Relaxed structures from a DFT study of a Si dangling bond (backed by three O) near the interface of SiO2 on Si(110)

They can include metastable forms and reference structures, such as a clean host or a free molecule. Learned potentials proposed many of the starting structures, and made any amorphous part.

A periodic cell (H11O146Si304, charge -1), relaxed in HSE06:
461
Lattice="10.8886 11.5491 0 -10.8886 11.5491 0 -0.1241 0.8352 31.0585" pbc="T T T"
Si 1.526 4.088 0.548
Si 1.527 15.642 0.547
Si -9.383 11.861 0.638
Si 1.51 11.861 0.642
Si 7.928 13.71 0.649
Si 2.872 6.038 0.693
Si -2.931 6.085 0.656
Si 1.449 7.895 0.684
Si -8.165 9.865 0.732
Si 2.733 9.865 0.729
Si -2.958 13.713 0.658
Si -2.931 17.639 0.655
Si 2.864 17.599 0.689
Si 1.433 19.448 0.684
Si -2.831 9.93 0.824
Si 8.077 9.927 0.78
Si 6.631 11.757 0.842
Si -7.978 13.744 0.795
Si 2.912 13.748 0.788
Si -4.205 8.035 0.878
Si 6.683 8.042 0.86
Si -4.263 11.768 0.861
Si -4.21 15.686 0.874
Si 6.676 15.684 0.869
Si 0.028 4.113 2.443
Si 0.029 15.67 2.444
Si 0.008 0.293 2.508
Si -1.385 2.198 2.452
Si -1.367 6.04 2.46
Si 0.015 11.845 2.511
Si -1.379 13.75 2.455
Si -1.371 17.592 2.464
Si -0.001 7.957 2.558
Si -1.343 9.906 2.628
Si -0.009 19.511 2.562
Si -1.357 21.456 2.615
Si 4.077 6.042 2.712
Si -6.896 9.882 2.716
Si 4.002 9.882 2.714
Si 4.07 17.587 2.709
Si -5.51 7.992 2.793
Si 5.391 7.995 2.788
Si -5.545 11.798 2.787
Si 5.356 11.795 2.778
Si -6.829 13.758 2.811
Si 4.064 13.752 2.804
Si -5.483 15.671 2.804
Si 5.404 15.67 2.8
Si 1.289 4.127 4.478
Si -2.698 6.042 4.464
Si 1.301 7.963 4.537
Si -9.596 11.829 4.514
Si 1.298 11.829 4.517
Si -2.701 13.745 4.462
Si 8.186 13.744 4.461
Si 1.29 15.675 4.479
Si -2.698 17.593 4.468
Si 1.297 19.513 4.538
Si 2.657 6.043 4.564
Si -4.057 7.969 4.608
Si 6.832 7.971 4.61
Si -8.255 9.896 4.596
Si -2.704 9.898 4.562
Si 2.639 9.895 4.592
Si 8.185 9.899 4.558
Si -4.065 11.818 4.588
Si 6.823 11.817 4.588
Si -8.255 13.754 4.628
Si 2.639 13.754 4.624
Si -4.047 15.672 4.613
Si 6.84 15.67 4.61
Si 2.653 17.593 4.563
Si -1.387 2.195 6.423
Si -0.037 4.125 6.427
Si -1.389 6.05 6.43
Si -1.386 13.744 6.425
Si -0.037 15.674 6.427
Si -1.389 17.598 6.432
Si -0.033 0.274 6.459
Si 4.06 6.043 6.464
Si -5.463 7.969 6.496
Si -0.031 7.967 6.474
Si 5.427 7.969 6.497
Si -6.83 9.897 6.477
Si -1.379 9.895 6.493
Si 4.059 9.897 6.477
Si -5.463 11.825 6.484
Si -0.032 11.822 6.46
Si 5.426 11.824 6.482
Si -6.829 13.752 6.496
Si 4.06 13.751 6.495
Si -5.456 15.671 6.496
Si 5.433 15.672 6.494
Si 4.059 17.591 6.461
Si -0.032 19.517 6.476
Si -1.38 21.445 6.491
Si 1.34 4.124 8.352
Si -2.756 6.05 8.357
Si 2.707 6.045 8.386
Si -4.116 7.972 8.421
Si 1.349 7.97 8.387
Si 6.772 7.972 8.423
Si -8.18 9.896 8.406
Si -2.756 9.895 8.399
Si 2.708 9.896 8.406
Si 8.133 9.895 8.398
Si -9.542 11.822 8.376
Si -4.113 11.822 8.404
Si 1.347 11.822 8.378
Si 6.775 11.822 8.402
Si -8.186 13.749 8.407
Si -2.752 13.747 8.354
Si 2.703 13.749 8.406
Si 8.136 13.746 8.352
Si -4.11 15.672 8.412
Si 1.34 15.673 8.352
Si 6.779 15.672 8.41
Si -2.756 17.599 8.359
Si 2.706 17.595 8.384
Si 1.349 19.52 8.387
Si -1.383 2.196 10.269
Si -0.027 4.126 10.272
Si 4.062 6.049 10.311
Si -1.384 6.054 10.271
Si -5.468 7.974 10.349
Si -0.015 7.972 10.311
Si -6.829 9.896 10.338
Si -1.378 9.894 10.306
Si 4.059 9.896 10.339
Si -10.91 11.819 10.296
Si -5.471 11.821 10.323
Si -0.022 11.819 10.297
Si 5.417 11.82 10.321
Si -6.831 13.747 10.326
Si -1.382 13.745 10.271
Si 4.057 13.747 10.325
Si -5.47 15.672 10.328
Si -0.027 15.676 10.272
Si 5.418 15.672 10.326
Si -1.384 17.603 10.273
Si 4.061 17.598 10.31
Si -0.015 19.522 10.311
Si -1.378 21.443 10.305
Si 5.421 7.974 10.35
Si 1.332 4.131 12.198
Si -2.741 6.054 12.196
Si 2.699 6.052 12.223
Si 1.337 7.975 12.249
Si -2.728 9.895 12.23
Si 8.16 9.895 12.229
Si -9.557 11.813 12.228
Si -4.097 11.81 12.228
Si 1.331 11.812 12.23
Si 6.79 11.809 12.225
Si -8.21 13.745 12.227
Si -2.745 13.743 12.193
Si 2.678 13.745 12.226
Si 8.142 13.743 12.189
Si -4.098 15.675 12.233
Si 1.331 15.68 12.198
Si 6.79 15.675 12.231
Si -2.741 17.604 12.197
Si 2.698 17.601 12.222
Si 1.337 19.525 12.249
Si -4.1 7.983 12.271
Si 6.788 7.983 12.273
Si -8.188 9.898 12.265
Si 2.7 9.897 12.266
Si -1.364 2.191 14.085
Si -0.026 4.123 14.117
Si -1.385 6.06 14.11
Si 4.085 6.069 14.125
Si -5.468 11.82 14.139
Si 5.419 11.819 14.135
Si -6.816 13.732 14.113
Si -1.364 13.74 14.09
Si 4.071 13.73 14.113
Si -5.477 15.663 14.141
Si -0.026 15.673 14.117
Si 5.41 15.661 14.138
Si -1.387 17.61 14.111
Si 4.084 17.618 14.123
Si -5.469 7.993 14.202
Si -0.017 7.975 14.182
Si 5.42 7.994 14.206
Si -6.848 9.901 14.214
Si -1.387 9.888 14.164
Si 4.039 9.901 14.216
Si -0.021 11.813 14.157
Si -0.018 19.524 14.181
Si -1.389 21.438 14.163
Si -0.022 23.363 14.153
Si 1.465 4.106 15.941
Si 1.464 15.655 15.941
Si -2.816 6.052 15.969
Si 2.719 6.067 16.02
Si -2.811 9.902 16.043
Si 8.076 9.902 16.042
Si -4.1 11.852 16.045
Si 6.785 11.851 16.039
Si -2.676 13.749 16.018
Si 8.211 13.746 16.011
Si -4.099 15.642 16.038
Si 6.79 15.64 16.034
Si -2.816 17.603 15.972
Si 2.716 17.617 16.017
Si 1.301 7.967 16.148
Si -9.557 11.85 16.087
Si 1.329 11.846 16.093
Si -8.112 13.715 16.052
Si 2.773 13.713 16.051
Si 1.298 19.515 16.147
Si -4.184 7.985 16.187
Si 6.702 7.986 16.193
Si -8.22 9.897 16.161
Si 2.672 9.897 16.168
Si 0.176 4.193 17.839
Si -1.387 5.936 17.786
Si 0.179 15.744 17.842
Si -1.385 17.486 17.787
Si -1.251 2.331 17.907
Si -1.471 9.966 17.946
Si -1.249 13.882 17.916
Si -1.47 21.52 17.942
Si 4.036 5.976 17.957
Si -0.215 7.961 17.991
Si -5.428 11.791 17.986
Si -0.045 11.823 18.027
Si 5.463 11.794 17.984
Si -6.758 13.728 17.991
Si 4.128 13.728 17.988
Si -5.422 15.655 17.993
Si 5.463 15.653 17.986
Si 4.034 17.524 17.952
Si -0.216 19.512 17.991
Si -0.043 23.374 18.016
Si -6.902 9.976 18.147
Si -5.612 7.935 18.155
Si 5.279 7.934 18.169
Si 3.99 9.977 18.159
O -2.3 5.51 19.096
O -2.281 14.314 19.128
O 8.601 14.314 19.112
O -2.297 17.06 19.097
H -7.662 13.735 19.177
H 3.225 13.74 19.175
O 0.995 4.335 19.276
O 3.099 5.911 19.302
O -2.35 10.101 19.338
O 8.554 10.12 19.337
O -4.463 11.695 19.315
O 6.443 11.714 19.297
O 1.001 15.886 19.276
O 3.103 17.466 19.301
O -10.025 11.614 19.373
O 0.858 11.614 19.385
O -4.506 15.672 19.369
O 6.377 15.675 19.362
O -7.76 10.301 19.528
O 3.126 10.308 19.534
O -4.822 7.667 19.591
O 6.067 7.655 19.6
Si -2.929 4.138 19.69
Si -2.924 15.692 19.698
Si 1.901 5.319 20.197
Si -3.458 10.842 20.245
Si 7.439 10.862 20.242
Si 1.907 16.871 20.197
Si 0.283 7.92 20.275
Si -9.127 10.667 20.336
Si 1.761 10.669 20.348
Si 0.281 19.468 20.276
O 1.06 9.267 20.72
O 1.063 20.816 20.714
O 1.041 6.564 20.757
O 1.046 18.115 20.756
H -1.036 7.938 20.93
H -1.036 19.486 20.933
O 6.661 9.705 21.046
Si -4.785 8.178 21.121
Si 6.117 8.19 21.127
O -4.223 9.693 21.082
O -2.595 4.134 21.24
O -2.589 15.694 21.249
O -2.811 11.884 21.293
O 8.079 11.909 21.285
O 2.482 4.505 21.447
O 2.494 16.059 21.447
O -8.96 11.458 21.72
O 1.923 11.458 21.733
O -6.261 8.223 21.794
O 4.648 8.226 21.811
O -3.911 7.201 22.088
O -3.878 18.769 22.081
O -7.829 13.64 22.338
O -5.96 15.501 22.34
O 4.935 15.487 22.344
O 3.046 13.646 22.351
Si -7.554 15.221 22.509
Si 3.34 15.223 22.515
Si -2.177 4.584 22.713
Si -2.173 16.156 22.721
O -1.714 6.144 22.795
Si 7.685 12.346 22.801
Si -3.199 12.371 22.787
O -4.295 13.547 22.78
O 6.608 13.544 22.799
O -1.71 17.709 22.812
Si -8.833 12.521 22.929
Si 2.056 12.518 22.946
O -0.954 3.689 23.232
O -0.948 15.256 23.24
Si -2.794 7.254 23.282
Si -2.787 18.834 23.3
O 0.687 1.678 23.418
Si -6.447 8.339 23.4
Si 4.48 8.341 23.423
O -2.476 8.847 23.442
O 0.679 13.223 23.428
Si 6.069 14.939 23.381
Si -4.823 14.95 23.367
O 6.997 11.099 23.497
O -2.455 20.408 23.491
O -3.547 4.376 23.565
O -3.878 11.145 23.555
O -1.877 12.816 23.568
O 9.023 12.787 23.564
O -3.544 15.917 23.568
O -7.676 9.294 23.766
O 3.254 9.309 23.774
Si -0.705 2.264 23.968
O 2.92 4.025 24.04
O 4.095 6.869 24.005
O -5.064 8.907 24.036
Si -0.7 13.833 23.971
O 2.925 15.598 24.042
O 4.095 18.422 24.006
O 5.865 8.871 24.06
Si -3.659 9.698 24.191
O -8.208 11.778 24.227
O 2.677 11.787 24.247
Si 7.249 9.719 24.277
O 0.835 10.052 24.64
O 0.792 21.639 24.613
H 0.446 9.179 24.658
H 0.324 20.815 24.736
O -3.054 6.837 24.844
Si -8.503 10.273 24.756
Si 2.433 10.273 24.781
O -5.562 14.809 24.81
O 5.328 14.836 24.821
O -3.059 18.367 24.85
Si -7.008 15.333 25.331
Si 3.882 15.346 25.336
Si 3.594 6.693 25.539
Si 3.592 18.247 25.539
O -0.773 2.532 25.569
O 1.986 6.938 25.637
O -0.787 14.081 25.577
O -3.285 9.923 25.744
O 1.993 18.51 25.654
O 7.617 9.989 25.792
O -0.604 7.146 25.941
O -0.602 18.704 25.944
O -1.817 4.875 26.131
O 3.981 5.215 26.077
Si -2.079 6.465 26.089
O -1.815 16.431 26.142
O 3.984 16.781 26.088
Si -2.083 18.027 26.093
O -8.01 10.03 26.285
O 2.924 10.03 26.302
H -4.194 12.256 26.279
O -7.632 14.216 26.3
O 3.23 14.242 26.298
O -6.529 7.841 26.373
O 4.347 7.813 26.39
Si -1.421 3.431 26.748
Si 0.808 7.032 26.732
Si 6.73 11.178 26.723
Si 0.802 18.589 26.743
Si -4.103 10.884 26.776
Si -1.424 14.992 26.755
O 5.41 10.178 27.04
O -5.565 10.268 26.959
Si -6.809 9.276 27.064
Si 4.142 9.273 27.082
O -2.764 7.026 27.439
O -2.75 14.355 27.445
O 8.146 14.368 27.447
O -2.754 18.571 27.451
O -9.494 12.838 27.612
O 1.38 12.851 27.611
O 0.894 5.773 27.713
O 1.008 8.312 27.681
Si -8.228 13.821 27.735
Si 2.656 13.829 27.734
O 0.888 17.314 27.702
O 1.019 19.856 27.704
O -0.381 3.588 27.982
O -0.398 15.136 28
O -3.387 10.86 28.222
O 7.466 10.901 28.249
O -1.011 12.017 28.385
O 9.887 12.021 28.376
O 2.197 3.627 28.496
O -1.189 9.419 28.538
O 2.183 15.177 28.506
O -1.192 20.98 28.514
Si 0.815 4.456 28.612
O -7.013 8.903 28.629
O 3.832 8.854 28.636
O -7.121 13.044 28.628
O 3.752 13.05 28.63
Si 0.805 16.008 28.618
O -3.505 4.956 28.755
Si -3.475 6.55 28.801
Si -10.339 12.107 28.778
Si 0.555 12.113 28.78
Si -3.423 14.911 28.809
Si 7.463 14.906 28.803
O -3.496 16.504 28.758
Si -3.472 18.104 28.807
O -4.983 7.138 28.881
Si 0.377 9.175 28.868
Si -1.949 10.798 28.903
Si 8.901 10.81 28.863
O -4.943 14.397 28.899
O 5.94 14.415 28.916
O -4.983 18.667 28.905
Si 0.356 20.734 28.872
O 1.124 10.608 28.952
O 1.133 22.154 28.96
Si -6.13 7.995 29.64
Si 4.745 7.981 29.638
Si -6.078 13.611 29.717
Si 4.807 13.608 29.71
O -2.605 6.996 30.109
O -2.578 14.465 30.131
O 8.317 14.479 30.127
O -2.593 18.533 30.114
O 0.578 4.837 30.168
O -10.191 12.873 30.203
O 0.681 12.864 30.211
O 0.57 16.399 30.171
O 0.504 8.495 30.327
O 0.486 20.049 30.332
O 3.752 18.557 30.441
O 3.76 6.973 30.451
O -2.069 10.882 30.505
O 8.876 10.873 30.496
H 3.55 10.707 30.648
O -5.363 12.447 30.579
O 5.504 12.446 30.586
O -5.376 8.985 30.667
O 5.481 8.972 30.68
H -7.337 10.704 30.658
O -6.889 14.575 30.729
O 3.995 14.58 30.722
H -5.303 16.566 30.811
H 5.581 16.58 30.808
